Relaxed point defects in ZnSiP2 (I-42d)

Each is one defect in a periodic cell, named by the atoms that it adds and removes. Nearby atoms may have rearranged, and its site needn't be the most stable one. Unless it was free, the lattice is the bulk crystal's, which may come from another functional.

One interstitial Si atom (P24Si13Zn12, charge +3, atomic moments summing to 0.5 μB), relaxed in r2SCAN:
49
Lattice="2.6886 -8.0659 -5.2343 2.6886 8.0659 -5.2343 8.0659 -2.6886 5.2343" pbc="T T T"
Zn 5.387 -0.018 -10.445
Zn 5.38 -2.715 -7.87
Zn 5.348 2.709 -7.848
P 3.984 -4.084 -6.563
P 6.694 -1.256 -6.588
P 4.041 1.249 -6.547
Si 5.379 -0.007 -5.265
Si 5.216 -5.358 -5.238
Zn 8.065 -2.533 -5.244
Si 10.756 0.009 -5.22
Zn 2.706 2.655 -5.245
Si 8.069 -5.363 -5.125
P 6.584 -4.041 -3.961
P 6.666 1.317 -3.977
P 4.109 4.041 -3.968
P 4.084 -6.724 -3.903
P 12.027 -4.03 -3.904
P 4.156 -1.351 -3.932
P 9.524 -1.338 -3.908
Si 5.392 2.678 -2.786
Zn 2.628 -0.105 -2.693
Si 5.362 -8.051 -2.621
Si 10.766 -2.688 -2.612
Zn 8.087 0.015 -2.629
Si 5.344 -2.63 -2.543
Zn 8.075 -5.372 -2.427
P 9.396 -9.343 -1.264
P 6.704 -6.828 -1.289
P 4.034 -3.951 -1.31
P 9.427 -3.908 -1.28
P 1.339 -1.43 -1.296
P 6.767 -1.423 -1.319
P 9.466 1.402 -1.335
P 4.025 1.506 -1.317
P 6.744 3.876 -1.324
Zn 5.394 -5.351 -0.001
Zn 10.738 -5.366 0.03
Si 2.685 -2.695 -0.031
Si 8.062 -2.687 0.024
Zn 5.375 -0.137 0.007
Si 8.218 2.658 -0.011
P 9.317 -6.71 1.308
P 6.812 -4.04 1.32
P 3.897 -1.351 1.32
P 9.323 -1.327 1.32
P 6.846 1.35 1.282
Zn 5.438 -2.595 2.539
Si 8.086 -5.372 2.612
Si 8.083 -0.081 2.696

One interstitial Si atom (P24Si13Zn12, charge +1, atomic moments summing to 0.4 μB), loosely relaxed in r2SCAN:
49
Lattice="2.6886 -8.0659 -5.2343 2.6886 8.0659 -5.2343 8.0659 -2.6886 5.2343" pbc="T T T"
Zn 5.324 -2.415 -7.595
P 4.158 1.157 -6.659
P 4 -4.127 -6.516
P 6.828 -1.197 -6.457
Zn 8.029 2.663 -5.254
Si 5.374 -5.388 -5.237
Zn 8.093 -2.716 -5.182
Si 5.405 -0.01 -5.195
P 4.113 -6.731 -3.954
P 4.122 3.993 -3.954
P 6.602 -4.03 -3.926
P 11.947 -4.003 -3.938
P 4.114 -1.35 -3.934
P 9.484 -1.31 -3.912
P 6.624 1.357 -3.89
Zn 2.707 -5.347 -2.684
Si 5.389 -8.048 -2.65
Zn 8.031 -5.372 -2.623
Si 5.351 -2.695 -2.619
Si 10.705 -2.674 -2.641
Zn 2.665 -0.029 -2.631
Zn 8.04 -0.026 -2.599
Si 5.337 2.642 -2.602
Zn 8.045 5.369 -2.637
P 9.401 -9.325 -1.347
P 6.711 -6.812 -1.324
P 3.999 -3.95 -1.317
P 9.395 -3.954 -1.333
P 6.702 -1.463 -1.306
P 1.302 -1.437 -1.329
P 3.989 1.409 -1.319
P 9.416 1.424 -1.288
P 6.672 3.952 -1.337
Zn 10.783 -0.369 -0.187
Si 8.052 -8.083 -0.038
Zn 10.717 -5.354 0.009
Si 8 -2.779 -0.027
Si 2.649 -2.673 -0.047
Zn 5.344 -0.033 -0.02
Si 7.985 2.696 -0.023
Zn 10.725 5.384 -0.019
Si 9.908 1.406 1.188
P 9.296 -6.732 1.278
P 6.754 -4.088 1.305
P 3.908 -1.367 1.292
P 9.263 -1.446 1.265
P 6.741 1.345 1.288
Si 8.073 0.017 2.547
Si 8.058 -5.399 2.582

P in place of one Zn atom (P25Si12Zn11, charge +3), relaxed in r2SCAN:
48
Lattice="2.6886 -8.0659 -5.2343 2.6886 8.0659 -5.2343 8.0659 -2.6886 5.2343" pbc="T T T"
Zn 5.44 -2.691 -7.845
Si 8.06 -0.081 -7.811
Zn 5.306 2.716 -7.839
P 4.024 -4.086 -6.563
P 6.703 -1.279 -6.497
P 4.044 1.267 -6.527
Si 5.371 -5.362 -5.319
P 2.693 -8.057 -5.229
Zn 8.03 -2.751 -5.203
Si 5.355 -0.004 -5.215
Si 10.708 -0.006 -5.165
Zn 2.71 2.71 -5.236
Zn 8.037 2.677 -5.238
Si 5.396 5.379 -5.169
P 4.059 -6.755 -3.955
P 12.072 -3.993 -3.964
P 6.56 -4.092 -3.892
P 4.093 -1.354 -3.916
P 9.465 -1.37 -3.917
P 6.622 1.339 -3.931
P 4.131 4.032 -3.919
Si 10.677 2.701 -2.653
Zn 8.069 -5.381 -2.627
Si 5.354 -2.68 -2.612
Si 10.76 -2.623 -2.6
Zn 8.031 -0.004 -2.624
Zn 2.712 0.061 -2.64
Si 5.39 2.681 -2.625
Zn 8.066 5.311 -2.633
P 9.428 -3.953 -1.354
P 9.452 -9.377 -1.275
P 6.737 -6.832 -1.332
P 3.987 -3.92 -1.326
P 1.306 -1.356 -1.279
P 6.713 -1.433 -1.315
P 4.048 1.432 -1.31
P 9.42 1.412 -1.334
P 6.715 3.94 -1.299
Si 8.083 -2.679 -0.05
Si 8.079 2.661 -0.075
Zn 10.74 -5.355 -0.008
Zn 5.412 0.026 -0.001
P 6.81 -4.019 1.249
P 9.308 -6.688 1.304
P 3.979 -1.325 1.33
P 9.343 -1.347 1.269
P 6.856 1.363 1.333
Si 8.152 -0.003 2.582

Zn in place of one P atom (P23Si12Zn13, charge +1), relaxed in r2SCAN:
48
Lattice="2.6886 -8.0659 -5.2343 2.6886 8.0659 -5.2343 8.0659 -2.6886 5.2343" pbc="T T T"
Zn 5.44 -2.636 -7.914
Si 8.02 -0.133 -7.665
Zn 5.151 2.855 -7.631
P 4.006 -3.985 -6.688
P 4.06 1.171 -6.53
P 6.724 -1.396 -6.402
Si 5.301 -5.252 -5.419
Si 5.403 -0.054 -5.188
Si 10.754 -0.006 -5.204
Zn 2.723 2.69 -5.234
Zn 8.095 2.659 -5.208
Zn 8.112 -2.78 -5.135
Zn 4.332 -6.742 -3.936
P 6.576 -4.092 -3.927
P 12.004 -4.03 -3.935
P 4.098 -1.355 -3.915
P 9.521 -1.352 -3.895
P 6.648 1.331 -3.918
P 4.157 4.035 -3.941
Zn 8.03 -5.433 -2.639
Si 5.381 -2.695 -2.643
Si 10.742 -2.712 -2.618
Zn 2.708 0.047 -2.638
Zn 8.073 -0.004 -2.597
Si 5.41 2.699 -2.631
P 9.437 -9.234 -1.328
P 6.727 -6.857 -1.275
P 9.361 -3.952 -1.343
P 4.072 -3.949 -1.292
P 1.402 -1.409 -1.309
P 6.69 -1.423 -1.31
P 9.451 1.434 -1.322
P 4.022 1.494 -1.349
P 6.756 3.956 -1.315
Zn 10.535 5.231 -0.229
Zn 10.749 -5.34 -0.046
Si 2.717 -2.68 0.025
Si 8.056 -2.669 -0.027
Zn 5.325 0.032 -0.021
Si 8.081 2.674 -0.033
P 9.338 -6.695 1.276
P 6.83 -4.016 1.304
P 3.933 -1.316 1.344
P 9.32 -1.33 1.281
P 6.799 1.353 1.253
Si 8.085 -5.347 2.618
Zn 5.406 -2.669 2.62
Si 8.078 0.055 2.55

Zn in place of one P atom (P23Si12Zn13, charge -1), relaxed in r2SCAN:
48
Lattice="2.6886 -8.0659 -5.2343 2.6886 8.0659 -5.2343 8.0659 -2.6886 5.2343" pbc="T T T"
Zn 5.41 -2.632 -7.908
Zn 5.205 2.595 -7.883
Si 8.075 -0.01 -7.756
P 4.068 -4.05 -6.629
P 6.752 -1.32 -6.484
P 4.006 1.191 -6.489
Si 5.408 -5.327 -5.323
Zn 2.726 -2.689 -5.255
Zn 8.113 -2.691 -5.179
Zn 13.285 -2.569 -5.159
Si 5.402 -0.046 -5.223
Zn 2.68 2.689 -5.215
Zn 4.225 -6.745 -3.971
P 6.662 1.337 -3.956
P 4.145 4.031 -3.953
P 6.663 -4.024 -3.94
P 11.961 -4.036 -3.948
P 4.13 -1.355 -3.904
P 9.547 -1.336 -3.897
Si 5.418 2.69 -2.661
Zn 8.033 -5.407 -2.618
Si 5.389 -2.731 -2.64
Si 10.739 -2.726 -2.598
Zn 2.697 0.019 -2.596
Zn 8.068 -0.01 -2.613
P 9.377 -9.274 -1.36
P 4.018 -4.019 -1.381
P 4.077 1.483 -1.361
P 6.772 -6.858 -1.261
P 9.384 -3.964 -1.303
P 6.701 -1.449 -1.307
P 9.411 1.442 -1.309
P 6.735 3.961 -1.33
P 1.315 -1.36 -1.24
Si 8.106 -8.049 0.032
Zn 5.41 -5.392 -0.03
Si 2.685 -2.697 -0.036
Si 8.057 -2.685 -0.005
Zn 5.338 0.001 -0.009
Si 8.041 2.688 -0.014
P 9.332 -6.67 1.33
P 6.81 -4.026 1.299
P 3.909 -1.351 1.281
P 9.303 -1.339 1.313
P 6.792 1.338 1.283
Si 8.07 -5.334 2.643
Zn 5.37 -2.668 2.575
Si 8.067 0.038 2.606

Zn in place of one P atom (P23Si12Zn13, charge -3), relaxed in r2SCAN:
48
Lattice="2.6886 -8.0659 -5.2343 2.6886 8.0659 -5.2343 8.0659 -2.6886 5.2343" pbc="T T T"
Zn 5.365 0.034 -10.427
Zn 5.393 -2.653 -7.894
Si 8.029 0.023 -7.86
P 4.042 -4.06 -6.604
P 6.752 -1.3 -6.513
P 4.031 1.244 -6.518
Si 5.396 -0.027 -5.257
Si 5.311 -5.374 -5.236
Zn 2.692 -2.707 -5.215
Zn 8.089 -2.693 -5.194
Zn 2.702 2.692 -5.211
P 11.979 -4.037 -3.973
P 6.673 1.337 -3.962
Zn 4.096 -6.714 -3.928
P 6.643 -4.021 -3.945
P 4.14 -1.342 -3.912
P 9.554 -1.349 -3.921
P 4.166 4.041 -3.945
Zn 2.676 -5.389 -2.668
Si 5.42 2.677 -2.654
Zn 8.014 -5.396 -2.606
Si 5.382 -2.727 -2.624
Si 10.776 -2.708 -2.609
Zn 2.693 0.018 -2.588
Zn 8.089 -0.009 -2.624
P 9.405 -9.329 -1.345
P 6.747 -6.881 -1.283
P 4.004 -3.958 -1.326
P 9.4 -3.943 -1.307
P 1.319 -1.407 -1.294
P 6.703 -1.425 -1.306
P 9.416 1.444 -1.299
P 4.038 1.51 -1.348
P 6.745 3.944 -1.327
Zn 5.415 -5.386 -0.055
Si 8.117 -8.062 0.001
Si 2.712 -2.654 -0.014
Si 8.056 -2.672 -0.007
Zn 5.287 0 -0.005
Si 8.034 2.675 0.011
P 6.824 -4.026 1.291
P 3.923 -1.362 1.345
P 9.295 -1.327 1.317
P 6.77 1.322 1.293
P 9.307 -6.707 1.356
Si 8.084 -5.366 2.61
Zn 5.382 -2.682 2.578
Si 8.042 0.024 2.625

Zn in place of one Si atom (P24Si11Zn13, charge -2), relaxed in r2SCAN:
48
Lattice="2.6886 -8.0659 -5.2343 2.6886 8.0659 -5.2343 8.0659 -2.6886 5.2343" pbc="T T T"
Zn 5.37 -0.004 -10.446
Zn 5.424 -2.679 -7.885
Si 8.067 -0.06 -7.867
Zn 5.338 2.675 -7.854
P 4.046 -4.111 -6.554
P 6.751 -1.277 -6.61
P 3.987 1.277 -6.59
Zn 8.034 -2.653 -5.265
Zn 2.706 2.661 -5.258
Si 5.38 -5.382 -5.246
Zn 2.704 -2.679 -5.2
Zn 5.372 -0.007 -5.243
Si 10.726 0.005 -5.239
Zn 8.056 2.653 -5.172
Si 5.383 5.348 -5.238
P 4.141 -6.727 -3.928
P 6.613 -4.023 -3.933
P 11.979 -4.015 -3.908
P 4.103 -1.393 -3.877
P 9.464 -1.335 -3.949
P 6.653 1.357 -3.867
P 4.148 3.996 -3.936
Zn 8.048 -5.366 -2.614
Si 5.323 -2.709 -2.613
Si 10.734 -2.627 -2.616
Zn 2.71 -0.038 -2.611
Zn 8.066 0.03 -2.603
Si 5.441 2.686 -2.618
Si 10.753 2.682 -2.605
Zn 8.058 5.372 -2.617
P 9.403 -9.314 -1.305
P 6.709 -6.824 -1.325
P 4.035 -3.992 -1.284
P 9.415 -3.938 -1.313
P 6.73 -1.463 -1.322
P 1.34 -1.444 -1.286
P 9.418 1.444 -1.273
P 4.046 1.451 -1.319
P 6.718 3.966 -1.27
Si 8.07 -2.695 -0.004
Zn 5.403 0.001 -0.033
Si 8.068 2.708 0.001
P 9.294 -6.713 1.289
P 6.828 -4.032 1.316
P 3.973 -1.347 1.265
P 9.318 -1.349 1.32
P 6.819 1.349 1.31
Si 8.074 0.002 2.622

Zn in place of one Si atom (P24Si11Zn13, charge -1, atomic moments summing to 0.6 μB), relaxed in r2SCAN:
48
Lattice="2.6886 -8.0659 -5.2343 2.6886 8.0659 -5.2343 8.0659 -2.6886 5.2343" pbc="T T T"
Zn 5.388 -2.696 -7.893
Si 8.077 -0.043 -7.878
P 4.036 -4.112 -6.552
P 6.729 -1.277 -6.645
P 4.014 1.272 -6.623
Si 5.381 -5.377 -5.251
Zn 2.701 -2.684 -5.198
Zn 8.016 -2.65 -5.249
Zn 13.435 -2.686 -5.221
Zn 5.388 -0.01 -5.187
Si 10.731 0.004 -5.245
Zn 2.717 2.645 -5.236
Zn 8.067 2.664 -5.179
Si 5.387 5.35 -5.236
P 9.459 -1.327 -3.951
P 4.144 -6.729 -3.944
P 6.61 -4.019 -3.933
P 11.986 -4.016 -3.924
P 4.093 -1.393 -3.877
P 6.663 1.385 -3.867
P 4.15 3.994 -3.935
Zn 2.671 -5.39 -2.649
Zn 8.048 -5.364 -2.615
Si 5.322 -2.708 -2.603
Si 10.728 -2.653 -2.625
Zn 2.706 -0.035 -2.598
Zn 8.063 0.022 -2.595
Si 5.432 2.694 -2.596
Si 10.757 2.683 -2.598
P 9.405 -9.315 -1.31
P 6.708 -6.815 -1.324
P 4.029 -3.998 -1.292
P 9.411 -3.942 -1.311
P 6.728 -1.46 -1.322
P 1.341 -1.444 -1.28
P 4.047 1.447 -1.314
P 9.415 1.434 -1.278
P 6.724 3.978 -1.27
Si 8.071 -2.694 0.001
Zn 5.402 0.001 -0.027
Si 8.06 2.702 0.013
P 9.292 -6.711 1.288
P 6.829 -4.033 1.316
P 3.977 -1.351 1.268
P 9.325 -1.355 1.322
P 6.812 1.347 1.313
Zn 5.377 -2.691 2.616
Si 8.072 0.001 2.62

Si in place of one Zn atom (P24Si13Zn11, charge +2), loosely relaxed in r2SCAN:
48
Lattice="2.6886 -8.0659 -5.2343 2.6886 8.0659 -5.2343 8.0659 -2.6886 5.2343" pbc="T T T"
Zn 5.416 -2.686 -7.843
Si 8.064 -0.051 -7.829
Zn 5.334 2.709 -7.841
P 4.028 -4.1 -6.554
P 6.715 -1.269 -6.517
P 4.038 1.266 -6.535
Si 5.367 -5.374 -5.288
Zn 8.041 -2.73 -5.211
Si 5.362 -0.002 -5.231
Si 10.725 -0.004 -5.193
Zn 2.702 2.706 -5.232
Zn 8.041 2.679 -5.239
Si 5.382 5.38 -5.194
P 4.07 -6.756 -3.95
P 12.055 -3.993 -3.956
P 6.585 -4.072 -3.909
P 9.478 -1.359 -3.921
P 4.111 -1.348 -3.921
P 6.617 1.34 -3.931
P 4.128 4.035 -3.916
Zn 8.067 -5.382 -2.628
Si 5.363 -2.686 -2.617
Si 10.755 -2.645 -2.604
Zn 2.707 0.04 -2.637
Zn 8.035 -0.004 -2.623
Si 5.385 2.683 -2.621
Si 10.701 2.692 -2.642
Zn 8.065 5.333 -2.636
P 9.44 -9.358 -1.287
P 6.73 -6.824 -1.324
P 9.42 -3.952 -1.339
P 4.002 -3.925 -1.318
P 1.312 -1.38 -1.292
P 6.711 -1.434 -1.311
P 4.041 1.433 -1.308
P 9.41 1.419 -1.326
P 6.72 3.942 -1.304
Zn 10.747 -5.361 -0.002
Si 8.073 -2.686 -0.037
Zn 5.403 0.023 0.007
Si 8.077 2.674 -0.049
P 9.312 -6.7 1.305
P 6.81 -4.031 1.267
P 3.962 -1.332 1.318
P 9.332 -1.348 1.278
P 6.85 1.356 1.327
Si 8.127 -0.005 2.594
Si 8.066 -2.685 5.228

Si in place of one Zn atom (P24Si13Zn11, charge +1, atomic moments summing to 0.3 μB), loosely relaxed in r2SCAN:
48
Lattice="2.6886 -8.0659 -5.2343 2.6886 8.0659 -5.2343 8.0659 -2.6886 5.2343" pbc="T T T"
Zn 5.42 -2.679 -7.88
Si 8.04 -0.038 -7.863
Zn 5.337 2.687 -7.865
P 4.031 -4.096 -6.57
P 6.708 -1.262 -6.53
P 4.034 1.266 -6.529
Si 5.354 -5.381 -5.292
Zn 8.052 -2.71 -5.225
Si 5.363 -0.003 -5.227
Si 10.683 0.07 -5.232
Zn 2.695 2.694 -5.211
Zn 8.058 2.686 -5.216
P 4.041 -6.781 -3.996
P 12.059 -3.968 -3.977
P 6.588 -4.061 -3.936
P 4.111 -1.357 -3.919
P 9.487 -1.331 -3.933
P 6.619 1.342 -3.921
P 4.153 4.024 -3.923
Zn 8.053 -5.372 -2.634
Si 5.369 -2.703 -2.615
Si 10.762 -2.636 -2.626
Zn 2.698 0.008 -2.615
Zn 8.041 -0.004 -2.618
Si 5.383 2.677 -2.611
Si 10.745 2.707 -2.604
Zn 8.084 5.367 -2.59
P 6.665 -6.774 -1.344
P 4.052 -3.992 -1.324
P 9.418 -3.94 -1.346
P 6.713 -1.441 -1.305
P 4.035 1.425 -1.303
P 9.42 1.421 -1.318
P 6.726 3.938 -1.3
P 9.388 -9.286 -1.225
P 1.388 -1.445 -1.234
Zn 10.74 -5.364 -0.009
Si 2.756 -2.743 0.01
Si 8.068 -2.694 -0.018
Zn 5.394 0.01 0.017
Si 8.086 2.678 -0.041
P 9.3 -6.694 1.314
P 6.819 -4.024 1.319
P 3.964 -1.353 1.328
P 9.319 -1.356 1.314
P 6.842 1.36 1.326
Si 8.086 -0.006 2.618
Si 8.049 -2.701 5.124

P in place of one Si atom (P49Si23Zn24, charge +1), relaxed in r2SCAN:
96
Lattice="-8.0659 -8.0659 -5.2343 8.0659 -8.0659 -5.2343 5.3773 -5.3773 10.4686" pbc="T T T"
P 1.435 -14.785 -9.167
Zn 0.029 -13.439 -7.848
P 1.322 -17.368 -6.521
P -4.027 -12.007 -6.536
P 1.351 -11.997 -6.539
Zn 2.697 -13.441 -5.256
P 0.003 -16.132 -5.235
Zn -2.693 -13.435 -5.209
Si 5.375 -10.762 -5.244
Si 0.006 -10.742 -5.234
Zn -2.693 -8.061 -5.218
P 4.136 -17.478 -3.928
P 1.242 -14.817 -3.947
P -1.247 -12.092 -3.928
P 4.124 -12.105 -3.926
P -4.137 -9.413 -3.905
P 1.254 -9.396 -3.927
P 6.632 -9.418 -3.931
P -1.243 -6.714 -3.93
P 4.142 -6.715 -3.908
Zn 2.701 -16.159 -2.613
Si 5.377 -13.45 -2.621
Si -0.023 -13.444 -2.617
Zn -2.684 -10.753 -2.611
Zn 8.044 -10.762 -2.609
Zn 2.693 -10.749 -2.632
Si 0.003 -8.053 -2.614
Si 5.381 -8.091 -2.618
Si -5.375 -8.036 -2.617
Zn -2.681 -5.372 -2.628
Zn 2.69 -5.375 -2.61
P 4.037 -20.072 -1.31
P -1.349 -14.693 -1.304
P 4.029 -14.702 -1.317
P 1.355 -12.205 -1.336
P 6.719 -12.202 -1.305
P -1.338 -9.314 -1.314
P 4.032 -9.316 -1.307
P -4.024 -6.81 -1.312
P 1.344 -6.804 -1.304
P 6.748 -6.827 -1.285
P -1.339 -3.941 -1.311
Si 2.705 -18.823 0.009
Zn -0.002 -16.126 0.013
Zn 5.375 -16.137 0.007
Si 8.067 -13.453 0
Si -2.693 -13.435 0.009
Si 2.695 -13.444 -0.005
Zn 0.008 -10.758 -0.016
Zn 5.372 -10.757 -0.018
Zn 10.758 -10.758 0.026
Si -2.68 -8.067 -0.003
Si 2.682 -8.062 -0.001
Zn -0.004 -5.371 0.011
Si 2.687 -2.687 0.007
P 3.948 -17.485 1.329
P 1.447 -14.784 1.309
P 6.815 -14.79 1.311
P -1.425 -12.097 1.301
P 3.949 -12.098 1.307
P 9.323 -12.107 1.308
P 1.443 -9.419 1.302
P 6.832 -9.384 1.286
P -1.434 -6.726 1.31
P 3.93 -6.715 1.306
P 1.433 -4.021 1.323
Si 2.691 -16.129 2.625
Si 8.077 -16.131 2.612
Zn 10.766 -13.452 2.619
Zn 0.004 -13.445 2.615
Zn 5.381 -13.448 2.62
Si -2.678 -10.76 2.616
Si 2.692 -10.758 2.617
Si 8.104 -10.75 2.619
Zn 0.006 -8.073 2.612
Zn 5.371 -8.039 2.611
Si 2.685 -5.369 2.626
P 4.028 -14.875 3.933
P 9.411 -14.876 3.925
P 1.347 -12.008 3.927
P 6.728 -11.986 3.907
P -1.347 -9.5 3.921
P 4.049 -9.502 3.905
P 9.418 -9.498 3.941
P 1.347 -6.632 3.923
P 4.03 -4.116 3.927
Zn 8.071 -13.432 5.234
Si 0.002 -10.749 5.225
Si 5.384 -10.747 5.23
Zn 2.697 -8.071 5.223
P 1.256 -9.413 6.534
P 6.633 -9.41 6.544
P 4.127 -6.727 6.537
Si 5.381 -8.064 7.851
P 6.729 -6.818 9.158
Zn 5.381 -5.382 10.461
